Relaxed structures from a DFT study of Pd on Cu's site at the 1/2⟨110⟩ 60° dislocation in Cu (Fm-3m)

They can include metastable forms and reference structures, such as a clean host or a free molecule. Learned potentials proposed many of the starting structures, and made any amorphous part.

The defect in the dipole's cell (Cu629Pd), relaxed in PBEsol with the first 423 atoms held:
630
Lattice="38.3183 0 -0.6299 1.134 24.7042 0.6525 0 0 7.559" pbc="T T T"
Cu 37.302 9.267 -0.253
Cu 19.851 2.97 -0.183
Cu 34.447 11.239 -0.177
Cu 31.819 0.883 -0.057
Cu 24.316 2.868 -0.147
Cu 28.772 2.868 -0.083
Cu 25.798 4.902 -0.086
Cu 21.376 4.965 -0.121
Cu 16.905 5.121 -0.135
Cu 22.924 6.986 -0.073
Cu 27.272 6.958 -0.053
Cu 31.613 7.018 -0.056
Cu 18.603 7.118 -0.092
Cu 35.933 7.139 -0.117
Cu 33.022 9.123 -0.106
Cu 36.321 1.027 0.007
Cu 33.232 2.956 -0.027
Cu 37.722 3.107 0.033
Cu 30.205 4.933 -0.049
Cu 34.618 5.036 -0.019
Cu 1.882 7.311 0.271
Cu 34.638 21.572 0.59
Cu 36.044 23.65 0.636
Cu 2.519 1.179 0.718
Cu 0.779 5.183 0.729
Cu 37.773 19.651 0.664
Cu 39.147 21.733 0.676
Cu 3.948 3.23 0.837
Cu 36.519 17.538 0.844
Cu 7.054 1.239 0.867
Cu 38.01 13.446 0.908
Cu 16.083 1.089 0.986
Cu 11.574 1.232 0.953
Cu 8.514 3.272 1.002
Cu 5.376 5.264 1.049
Cu 36.582 11.314 0.997
Cu 35.155 15.408 1.004
Cu 22.087 2.905 1.091
Cu 26.544 2.857 1.143
Cu 17.604 3.058 1.067
Cu 13.071 3.241 1.051
Cu 19.151 5.034 1.129
Cu 14.624 5.216 1.125
Cu 9.965 5.306 1.124
Cu 38.073 7.225 1.056
Cu 35.164 9.186 1.094
Cu 33.741 13.292 1.095
Cu 29.57 0.842 1.157
Cu 34.068 0.947 1.237
Cu 31.001 2.902 1.207
Cu 23.59 4.921 1.154
Cu 28.002 4.907 1.194
Cu 32.408 4.977 1.225
Cu 20.756 7.04 1.176
Cu 25.098 6.959 1.198
Cu 29.444 6.98 1.209
Cu 33.777 7.071 1.185
Cu 16.478 7.215 1.163
Cu 8.213 7.37 1.197
Cu 12.332 7.409 1.169
Cu 30.876 9.075 1.191
Cu 13.807 9.441 1.219
Cu 9.595 9.493 1.25
Cu 32.311 11.181 1.15
Cu 35.471 3.026 1.258
Cu 36.843 5.107 1.274
Cu 5.38 9.435 1.33
Cu 6.79 11.538 1.327
Cu 15.279 11.455 1.26
Cu 11.032 11.574 1.276
Cu 8.23 13.638 1.325
Cu 12.496 13.624 1.302
Cu 9.696 15.72 1.333
Cu 13.987 15.659 1.337
Cu 6.839 17.767 1.347
Cu 3.883 19.775 1.335
Cu 2.234 23.81 1.326
Cu 4.005 7.338 1.35
Cu 2.533 11.462 1.442
Cu 3.964 13.57 1.393
Cu 1.111 15.571 1.445
Cu 5.401 15.675 1.358
Cu 2.503 17.683 1.365
Cu 11.186 17.778 1.36
Cu 8.288 19.837 1.367
Cu 12.703 19.811 1.406
Cu 5.296 21.849 1.355
Cu 9.753 21.882 1.421
Cu 6.732 23.905 1.412
Cu 1.119 9.351 1.524
Cu 14.21 21.822 1.469
Cu 15.713 23.815 1.548
Cu 11.227 23.913 1.505
Cu 0.26 1.11 1.93
Cu 35.528 19.575 1.856
Cu 36.899 21.653 1.904
Cu 33.785 23.576 1.852
Cu 38.3 23.733 1.927
Cu 1.669 3.186 1.986
Cu 38.663 17.619 2.031
Cu 4.785 1.219 2.052
Cu 9.318 1.248 2.18
Cu 13.827 1.177 2.232
Cu 6.231 3.251 2.2
Cu 3.078 5.236 2.17
Cu 38.716 11.397 2.162
Cu 37.29 15.494 2.156
Cu 34.39 17.446 2.242
Cu 19.851 2.97 2.336
Cu 15.343 3.156 2.32
Cu 10.794 3.279 2.294
Cu 37.302 9.267 2.267
Cu 34.447 11.239 2.343
Cu 35.876 13.363 2.262
Cu 24.316 2.868 2.373
Cu 28.772 2.868 2.437
Cu 25.798 4.902 2.434
Cu 21.376 4.965 2.399
Cu 16.905 5.121 2.384
Cu 7.662 5.286 2.365
Cu 12.299 5.29 2.387
Cu 22.924 6.986 2.447
Cu 18.603 7.118 2.427
Cu 35.933 7.139 2.403
Cu 14.389 7.326 2.424
Cu 10.282 7.41 2.438
Cu 33.022 9.123 2.414
Cu 31.819 0.883 2.463
Cu 36.321 1.027 2.526
Cu 33.232 2.956 2.492
Cu 30.205 4.933 2.47
Cu 34.618 5.036 2.501
Cu 27.272 6.958 2.466
Cu 31.613 7.018 2.463
Cu 6.117 7.343 2.503
Cu 15.915 9.339 2.473
Cu 7.49 9.461 2.54
Cu 11.7 9.499 2.49
Cu 13.156 11.537 2.525
Cu 37.722 3.107 2.552
Cu 4.665 11.505 2.634
Cu 8.911 11.566 2.556
Cu 6.098 13.609 2.611
Cu 10.362 13.648 2.569
Cu 7.548 15.706 2.6
Cu 11.843 15.705 2.593
Cu 4.669 17.732 2.61
Cu 13.359 17.744 2.632
Cu 9.011 17.784 2.611
Cu 1.675 19.72 2.579
Cu 6.086 19.815 2.609
Cu 10.493 19.836 2.647
Cu 3.066 21.799 2.589
Cu 7.524 21.876 2.647
Cu 4.482 23.87 2.623
Cu 3.256 9.406 2.669
Cu 1.828 13.517 2.715
Cu 3.254 15.63 2.651
Cu 11.98 21.866 2.709
Cu 8.982 23.918 2.724
Cu 1.882 7.311 2.79
Cu 13.468 23.881 2.791
Cu 34.638 21.572 3.11
Cu 2.519 1.179 3.238
Cu 0.779 5.183 3.249
Cu 37.773 19.651 3.183
Cu 39.147 21.733 3.195
Cu 36.044 23.65 3.156
Cu 7.054 1.239 3.387
Cu 3.948 3.23 3.357
Cu 38.01 13.446 3.427
Cu 36.519 17.538 3.364
Cu 16.083 1.089 3.505
Cu 11.574 1.232 3.472
Cu 8.514 3.272 3.521
Cu 36.582 11.314 3.517
Cu 35.155 15.408 3.524
Cu 22.087 2.905 3.61
Cu 17.604 3.058 3.587
Cu 13.071 3.241 3.571
Cu 19.151 5.034 3.649
Cu 14.624 5.216 3.644
Cu 5.376 5.264 3.569
Cu 9.965 5.306 3.644
Cu 38.073 7.225 3.576
Cu 35.164 9.186 3.614
Cu 33.741 13.292 3.615
Cu 29.57 0.842 3.676
Cu 26.544 2.857 3.662
Cu 31.001 2.902 3.727
Cu 23.59 4.921 3.674
Cu 28.002 4.907 3.713
Cu 32.408 4.977 3.744
Cu 20.756 7.04 3.696
Cu 25.098 6.959 3.718
Cu 29.444 6.98 3.729
Cu 33.777 7.071 3.705
Cu 16.478 7.215 3.683
Cu 8.213 7.37 3.717
Cu 12.332 7.409 3.689
Cu 30.876 9.075 3.711
Cu 13.807 9.441 3.739
Cu 32.311 11.181 3.669
Cu 34.068 0.947 3.757
Cu 35.471 3.026 3.777
Cu 36.843 5.107 3.793
Cu 5.38 9.435 3.849
Cu 9.595 9.493 3.769
Cu 6.79 11.538 3.847
Cu 15.279 11.455 3.779
Cu 11.032 11.574 3.796
Cu 8.23 13.638 3.844
Cu 12.496 13.624 3.822
Cu 2.234 23.81 3.846
Cu 4.005 7.338 3.87
Cu 3.964 13.57 3.913
Cu 5.401 15.675 3.878
Cu 9.696 15.72 3.853
Cu 13.987 15.659 3.857
Cu 2.503 17.683 3.885
Cu 6.839 17.767 3.866
Cu 11.186 17.778 3.88
Cu 3.883 19.775 3.854
Cu 8.288 19.837 3.887
Cu 12.703 19.811 3.925
Cu 5.296 21.849 3.875
Cu 9.753 21.882 3.941
Cu 6.732 23.905 3.932
Cu 1.119 9.351 4.043
Cu 2.533 11.462 3.961
Cu 1.111 15.571 3.965
Cu 14.21 21.822 3.989
Cu 11.227 23.913 4.024
Cu 15.713 23.815 4.068
Cu 0.26 1.11 4.449
Cu 35.528 19.575 4.376
Cu 36.899 21.653 4.424
Cu 33.785 23.576 4.372
Cu 38.3 23.733 4.447
Cu 1.669 3.186 4.505
Cu 38.663 17.619 4.55
Cu 4.785 1.219 4.571
Cu 9.318 1.248 4.7
Cu 6.231 3.251 4.719
Cu 3.078 5.236 4.69
Cu 38.716 11.397 4.681
Cu 37.29 15.494 4.676
Cu 13.827 1.177 4.751
Cu 15.343 3.156 4.84
Cu 10.794 3.279 4.814
Cu 37.302 9.267 4.786
Cu 35.876 13.363 4.781
Cu 34.39 17.446 4.762
Cu 24.316 2.868 4.892
Cu 19.851 2.97 4.856
Cu 21.376 4.965 4.919
Cu 16.905 5.121 4.904
Cu 7.662 5.286 4.885
Cu 12.299 5.29 4.907
Cu 18.603 7.118 4.947
Cu 35.933 7.139 4.922
Cu 14.389 7.326 4.943
Cu 33.022 9.123 4.934
Cu 34.447 11.239 4.862
Cu 31.819 0.883 4.982
Cu 36.321 1.027 5.046
Cu 28.772 2.868 4.956
Cu 33.232 2.956 5.012
Cu 25.798 4.902 4.953
Cu 30.205 4.933 4.99
Cu 34.618 5.036 5.02
Cu 22.924 6.986 4.966
Cu 27.272 6.958 4.986
Cu 31.613 7.018 4.983
Cu 6.117 7.343 5.022
Cu 10.282 7.41 4.958
Cu 15.915 9.339 4.992
Cu 11.7 9.499 5.01
Cu 13.156 11.537 5.045
Cu 37.722 3.107 5.072
Cu 7.49 9.461 5.06
Cu 8.911 11.566 5.076
Cu 6.098 13.609 5.131
Cu 10.362 13.648 5.089
Cu 7.548 15.706 5.12
Cu 11.843 15.705 5.113
Cu 4.669 17.732 5.129
Cu 9.011 17.784 5.13
Cu 1.675 19.72 5.099
Cu 6.086 19.815 5.129
Cu 3.066 21.799 5.109
Cu 4.482 23.87 5.142
Cu 3.256 9.406 5.188
Cu 4.665 11.505 5.153
Cu 1.828 13.517 5.234
Cu 3.254 15.63 5.17
Cu 13.359 17.744 5.151
Cu 10.493 19.836 5.167
Cu 7.524 21.876 5.167
Cu 11.98 21.866 5.229
Cu 8.982 23.918 5.244
Cu 1.882 7.311 5.31
Cu 13.468 23.881 5.311
Cu 34.638 21.571 5.63
Cu 37.773 19.651 5.703
Cu 39.147 21.733 5.715
Cu 36.044 23.65 5.675
Cu 2.519 1.179 5.758
Cu 0.779 5.183 5.768
Cu 7.054 1.239 5.907
Cu 3.948 3.23 5.877
Cu 38.01 13.446 5.947
Cu 36.519 17.538 5.883
Cu 16.083 1.089 6.025
Cu 11.574 1.232 5.992
Cu 8.514 3.272 6.041
Cu 36.582 11.314 6.036
Cu 35.155 15.408 6.043
Cu 22.087 2.905 6.13
Cu 17.604 3.058 6.107
Cu 13.071 3.241 6.09
Cu 5.376 5.264 6.088
Cu 38.073 7.225 6.096
Cu 35.164 9.186 6.133
Cu 33.741 13.292 6.134
Cu 29.57 0.842 6.196
Cu 26.544 2.857 6.182
Cu 31.001 2.902 6.247
Cu 23.59 4.921 6.194
Cu 28.002 4.907 6.233
Cu 19.151 5.034 6.168
Cu 14.624 5.216 6.164
Cu 9.965 5.306 6.164
Cu 20.756 7.04 6.215
Cu 25.098 6.959 6.237
Cu 29.444 6.98 6.249
Cu 33.777 7.071 6.224
Cu 16.478 7.215 6.202
Cu 8.213 7.37 6.236
Cu 12.332 7.409 6.209
Cu 30.876 9.075 6.231
Cu 32.311 11.181 6.189
Cu 34.068 0.947 6.277
Cu 35.471 3.026 6.297
Cu 32.408 4.977 6.264
Cu 36.843 5.107 6.313
Cu 13.807 9.441 6.258
Cu 9.595 9.493 6.289
Cu 15.279 11.455 6.299
Cu 11.032 11.574 6.316
Cu 12.496 13.624 6.342
Cu 4.005 7.338 6.389
Cu 5.38 9.435 6.369
Cu 6.79 11.538 6.367
Cu 3.964 13.57 6.433
Cu 8.23 13.638 6.364
Cu 5.401 15.675 6.397
Cu 9.696 15.72 6.373
Cu 13.987 15.659 6.377
Cu 2.503 17.683 6.404
Cu 6.839 17.767 6.386
Cu 11.186 17.778 6.4
Cu 3.883 19.775 6.374
Cu 8.288 19.837 6.406
Cu 12.703 19.811 6.445
Cu 5.296 21.849 6.395
Cu 2.234 23.81 6.365
Cu 2.533 11.462 6.481
Cu 1.111 15.571 6.484
Cu 14.21 21.822 6.509
Cu 9.753 21.882 6.461
Cu 6.732 23.905 6.452
Cu 11.227 23.913 6.544
Cu 1.119 9.351 6.563
Cu 15.713 23.815 6.588
Cu 35.528 19.575 6.895
Cu 36.899 21.653 6.944
Cu 33.785 23.576 6.892
Cu 0.26 1.11 6.969
Cu 1.669 3.186 7.025
Cu 38.3 23.733 6.966
Cu 4.785 1.219 7.091
Cu 38.663 17.619 7.07
Cu 9.318 1.248 7.22
Cu 6.231 3.251 7.239
Cu 3.078 5.236 7.209
Cu 38.716 11.397 7.201
Cu 37.29 15.494 7.196
Cu 13.827 1.177 7.271
Cu 10.794 3.279 7.334
Cu 35.876 13.363 7.301
Cu 34.39 17.446 7.281
Cu 15.343 3.156 7.359
Cu 7.662 5.286 7.405
Cu 12.299 5.29 7.426
Cu 6.117 7.343 7.542
Cu 14.389 7.326 7.463
Cu 10.282 7.41 7.478
Cu 15.915 9.339 7.512
Cu 11.7 9.499 7.53
Cu 7.49 9.461 7.58
Cu 13.156 11.537 7.565
Cu 8.911 11.566 7.595
Cu 10.362 13.648 7.61
Cu 7.548 15.706 7.64
Cu 11.843 15.705 7.633
Cu 4.669 17.732 7.649
Cu 1.675 19.72 7.619
Cu 6.086 19.815 7.648
Cu 3.066 21.799 7.628
Cu 3.256 9.406 7.708
Cu 4.665 11.505 7.673
Cu 6.098 13.609 7.651
Cu 3.254 15.63 7.69
Cu 13.359 17.744 7.671
Cu 9.011 17.784 7.651
Cu 10.493 19.836 7.686
Cu 7.524 21.876 7.688
Cu 11.98 21.866 7.75
Cu 4.482 23.87 7.662
Cu 1.828 13.517 7.754
Cu 8.982 23.918 7.763
Cu 13.468 23.881 7.83
Cu 18.337 0.992 -0.263
Cu 27.322 0.825 -0.156
Cu 22.831 0.852 -0.23
Cu 30.177 11.138 -0.064
Cu 31.609 13.243 -0.092
Cu 24.433 9.027 -0.037
Cu 28.73 9.038 -0.048
Cu 20.151 9.135 -0.045
Cu 25.912 11.086 -0.016
Cu 21.645 11.156 -0.005
Cu 23.115 13.181 0.031
Cu 27.362 13.174 -0.007
Cu 28.782 15.283 0.005
Cu 30.162 17.399 0.033
Cu 24.577 15.209 0.073
Cu 26.031 17.319 0.142
Cu 21.808 17.385 0.159
Cu 24.025 19.513 0.197
Cu 28.646 19.456 0.196
Cu 25.528 21.478 0.269
Cu 22.472 23.557 0.325
Cu 33.24 19.515 0.433
Cu 30.078 21.492 0.376
Cu 26.994 23.499 0.387
Cu 31.522 23.528 0.524
Cu 20.585 0.912 1.008
Cu 25.076 0.826 1.06
Cu 26.582 9.019 1.222
Cu 22.289 9.066 1.22
Cu 18.028 9.23 1.212
Cu 28.045 11.104 1.225
Cu 29.484 13.206 1.218
Cu 30.895 15.309 1.209
Cu 32.271 17.403 1.166
Cu 23.778 11.104 1.254
Cu 19.52 11.246 1.255
Cu 25.243 13.155 1.279
Cu 20.994 13.263 1.294
Cu 16.751 13.468 1.3
Cu 26.684 15.238 1.305
Cu 22.464 15.287 1.332
Cu 18.236 15.48 1.344
Cu 23.922 17.35 1.407
Cu 28.079 17.372 1.357
Cu 19.759 17.495 1.402
Cu 15.517 17.684 1.382
Cu 26.352 19.44 1.432
Cu 21.697 19.512 1.433
Cu 17.151 19.687 1.428
Cu 30.937 19.482 1.527
Cu 23.232 21.511 1.509
Cu 18.701 21.659 1.489
Cu 27.799 21.474 1.565
Cu 24.732 23.51 1.611
Cu 20.218 23.63 1.571
Cu 32.363 21.517 1.748
Cu 29.255 23.506 1.706
Cu 22.832 0.854 2.29
Cu 18.337 0.992 2.256
Cu 27.321 0.824 2.364
Cu 31.609 13.243 2.428
Cu 33.02 15.344 2.382
Cu 24.434 9.026 2.483
Cu 28.73 9.039 2.472
Cu 20.152 9.137 2.474
Cu 25.913 11.086 2.504
Cu 30.177 11.138 2.456
Cu 21.647 11.162 2.514
Cu 17.399 11.349 2.516
Cu 23.117 13.196 2.548
Cu 27.366 13.17 2.514
Cu 28.789 15.279 2.525
Cu 18.873 13.361 2.557
Cu 14.626 13.561 2.56
Cu 24.572 15.243 2.579
Cu 20.353 15.373 2.6
Cu 16.116 15.581 2.601
Cu 25.993 17.334 2.63
Cu 30.17 17.398 2.554
Cu 21.851 17.393 2.651
Cu 17.652 17.599 2.651
Cu 24.025 19.47 2.688
Cu 28.653 19.461 2.716
Cu 19.404 19.599 2.691
Cu 14.92 19.762 2.68
Cu 16.449 21.751 2.742
Cu 25.519 21.468 2.788
Cu 20.962 21.567 2.757
Cu 22.471 23.563 2.843
Cu 17.964 23.725 2.821
Cu 30.081 21.494 2.895
Cu 26.99 23.495 2.907
Cu 33.239 19.515 2.952
Cu 31.524 23.529 3.043
Cu 20.585 0.911 3.529
Cu 25.076 0.826 3.58
Cu 26.583 9.018 3.742
Cu 22.289 9.067 3.738
Cu 18.028 9.23 3.731
Cu 28.045 11.104 3.747
Cu 29.484 13.206 3.74
Cu 30.895 15.31 3.732
Cu 32.273 17.404 3.689
Cu 23.778 11.106 3.77
Cu 19.52 11.245 3.775
Cu 25.242 13.16 3.793
Cu 20.994 13.262 3.814
Cu 16.751 13.467 3.819
Cu 26.683 15.242 3.814
Cu 22.463 15.286 3.853
Cu 18.236 15.48 3.861
Cu 23.923 17.346 3.882
Cu 28.078 17.373 3.859
Cu 19.759 17.494 3.905
Cu 15.517 17.685 3.904
Cu 26.354 19.441 3.949
Cu 21.7 19.51 3.949
Cu 17.15 19.687 3.949
Cu 30.937 19.482 4.048
Cu 23.23 21.519 4.017
Cu 18.7 21.658 4.011
Cu 27.802 21.474 4.084
Cu 24.732 23.512 4.129
Cu 20.218 23.629 4.093
Cu 29.256 23.506 4.225
Cu 32.362 21.517 4.268
Cu 22.831 0.853 4.809
Cu 18.337 0.993 4.776
Cu 27.323 0.825 4.884
Cu 31.609 13.242 4.948
Cu 33.02 15.343 4.902
Cu 24.434 9.028 5.002
Cu 28.73 9.038 4.992
Cu 20.152 9.135 4.994
Cu 25.912 11.087 5.022
Cu 30.177 11.137 4.976
Cu 21.645 11.157 5.034
Cu 17.397 11.348 5.036
Cu 27.362 13.175 5.034
Cu 28.781 15.283 5.046
Cu 23.116 13.184 5.065
Cu 18.869 13.357 5.076
Cu 14.626 13.561 5.08
Cu 24.575 15.219 5.087
Cu 20.342 15.363 5.117
Cu 16.117 15.581 5.121
Cu 26.03 17.318 5.118
Cu 21.808 17.378 5.144
Cu 30.162 17.399 5.074
Cu 17.658 17.599 5.17
Cu 24.028 19.522 5.177
Cu 28.647 19.457 5.236
Cu 19.408 19.593 5.211
Cu 14.919 19.762 5.2
Cu 25.532 21.479 5.307
Cu 20.965 21.56 5.278
Cu 16.449 21.75 5.262
Cu 17.964 23.725 5.341
Cu 30.079 21.493 5.415
Cu 26.995 23.499 5.427
Cu 22.471 23.558 5.365
Cu 33.239 19.515 5.472
Cu 31.523 23.529 5.563
Cu 20.585 0.91 6.048
Cu 25.076 0.827 6.1
Cu 30.894 15.309 6.25
Cu 32.27 17.403 6.207
Cu 26.582 9.019 6.261
Cu 22.288 9.065 6.258
Cu 18.027 9.228 6.251
Cu 23.777 11.103 6.291
Cu 28.045 11.104 6.265
Cu 19.518 11.242 6.295
Cu 25.241 13.155 6.314
Cu 29.483 13.207 6.259
Cu 20.99 13.254 6.333
Cu 16.75 13.467 6.339
Cu 26.675 15.245 6.339
Cu 22.449 15.257 6.372
Cu 18.235 15.48 6.382
Pd 23.922 17.365 6.424
Cu 28.068 17.374 6.388
Cu 19.763 17.492 6.433
Cu 15.519 17.684 6.422
Cu 26.335 19.423 6.47
Cu 21.713 19.495 6.468
Cu 17.151 19.687 6.468
Cu 23.234 21.509 6.543
Cu 18.701 21.657 6.53
Cu 30.935 19.482 6.567
Cu 27.795 21.467 6.604
Cu 24.732 23.511 6.649
Cu 20.218 23.629 6.611
Cu 29.254 23.503 6.745
Cu 32.361 21.517 6.787
Cu 33.021 15.343 7.421
Cu 17.398 11.348 7.556
Cu 18.87 13.358 7.597
Cu 14.626 13.561 7.6
Cu 20.344 15.366 7.641
Cu 16.118 15.581 7.641
Cu 17.658 17.599 7.69
Cu 19.408 19.594 7.73
Cu 14.92 19.762 7.719
Cu 20.965 21.562 7.794
Cu 16.449 21.75 7.781
Cu 17.964 23.725 7.86
